Relaxed structures: InAs0.875Sb0.125/In0.1875Al0.8125As0.5625Sb0.4375 on In0.75Al0.25As(001)

Each layer is strained to the substrate's lattice, and an alloy is one quasirandom cell.

Bulk In0.1875Al0.8125As0.5625Sb0.4375, strained in its (001) plane (13 Al, 9 As, 3 In and 7 Sb atoms), relaxed in r2SCAN+rVV10:
32
Lattice="8.4584 0 0 0 8.4584 0 0 0 11.8336" pbc="T T T"
In 8.368 8.433 0.635
Al 4.353 0.111 0.744
Al 8.432 4.224 0.756
Al 4.252 4.138 0.853
As 2.093 4.185 2.125
Sb 2.174 0.037 2.246
As 6.363 4.215 2.165
As 6.294 0.037 2.269
Al 6.318 6.312 3.501
Al 6.418 2.179 3.615
Al 2.141 6.189 3.573
Al 2.015 2.27 3.692
As 8.427 2.294 5.065
Sb 8.431 6.222 5.056
Sb 4.236 2.18 5.171
Sb 4.258 6.273 5.152
In 8.436 0.117 6.511
Al 4.25 8.447 6.642
Al 8.423 4.149 6.712
Al 4.253 4.234 6.833
As 2.083 4.274 8.086
As 6.367 4.186 8.169
Sb 2.15 8.386 8.197
Sb 6.308 0.026 8.281
Al 2.016 6.188 9.643
Al 6.435 6.184 9.623
In 2.144 2.222 9.746
Al 6.336 2.26 9.73
As 8.356 2.251 11.131
As 8.442 6.176 11.056
Sb 4.242 6.296 11.14
As 4.354 2.18 11.218

A superlattice of the two layers (20 Al, 34 As, 28 In and 14 Sb atoms), relaxed in r2SCAN:
96
Lattice="8.4584 0 0 0 8.4584 0 0 0 36.7063" pbc="T T T"
In 0.058 4.152 0.699
In 0.005 0.072 0.771
In 4.147 4.219 0.832
In 4.223 0.01 0.855
As 2.092 0.017 2.383
As 6.364 0.017 2.38
As 2.067 4.219 2.391
Sb 6.37 4.224 2.424
In 2.085 6.351 3.947
In 2.118 2.114 3.964
In 6.364 6.448 4.045
In 6.333 2.022 4.06
As 0.021 2.1 5.539
As 4.203 6.361 5.539
As 4.202 2.1 5.574
As 0.022 6.364 5.581
In 0.012 0.027 7.115
In 0 4.207 7.093
In 4.23 4.239 7.112
In 4.216 8.45 7.134
As 2.1 0.026 8.663
As 6.359 0.024 8.669
As 2.102 4.207 8.67
As 6.359 4.207 8.671
In 6.435 6.346 10.191
In 2.034 6.362 10.164
In 2.113 2.096 10.257
In 6.35 2.113 10.282
As 0.019 2.092 11.842
As 4.214 2.063 11.827
As 0.023 6.379 11.829
Sb 4.218 6.381 11.832
In 0.099 4.241 13.345
In 4.116 4.129 13.396
In 0.007 0.003 13.46
In 4.238 0.084 13.559
As 2.106 4.224 15.044
Sb 6.341 4.227 14.985
As 2.097 0.017 15.078
As 6.376 0.02 15.084
In 2.109 2.132 16.634
In 2.153 6.34 16.623
In 6.356 2.082 16.69
In 6.308 6.394 16.676
As 4.227 2.116 18.235
As 0.013 2.212 18.207
As 0.007 6.244 18.158
As 4.225 6.367 18.29
Al 4.302 0.041 19.603
Al 4.236 4.213 19.585
Al 8.455 4.24 19.592
In 8.407 8.444 19.597
As 2.12 4.215 20.949
As 6.337 4.22 20.941
As 6.259 0.039 21.112
Sb 2.2 0.025 21.185
Al 6.306 6.303 22.321
Al 6.387 2.194 22.431
Al 2.04 2.302 22.533
Al 2.148 6.169 22.457
As 8.419 2.308 23.871
Sb 8.412 6.215 23.892
Sb 4.241 2.192 24.028
Sb 4.274 6.266 24.01
In 8.43 0.128 25.33
Al 8.417 4.144 25.543
Al 4.254 8.448 25.485
Al 4.259 4.236 25.688
As 2.079 4.271 26.918
As 6.372 4.18 27.006
Sb 2.143 8.385 27.03
Sb 6.311 0.027 27.123
Al 2.016 6.179 28.477
Al 6.437 6.174 28.455
In 2.144 2.223 28.585
Al 6.338 2.266 28.569
As 8.44 6.158 29.884
As 8.353 2.258 29.967
Sb 4.247 6.273 29.977
As 4.36 2.196 30.058
In 8.355 8.422 31.268
Al 4.369 0.107 31.376
Al 8.431 4.221 31.44
Al 4.258 4.135 31.567
Sb 2.178 0.031 32.831
As 2.075 4.174 32.834
As 6.294 0.021 32.911
As 6.385 4.209 32.89
Al 2.131 6.235 34.21
Al 6.326 6.335 34.204
Al 6.445 2.126 34.3
Al 1.991 2.198 34.344
Sb 0.005 6.356 35.738
Sb 4.223 2.123 35.764
As 8.445 2.099 35.765
Sb 4.223 6.333 35.783
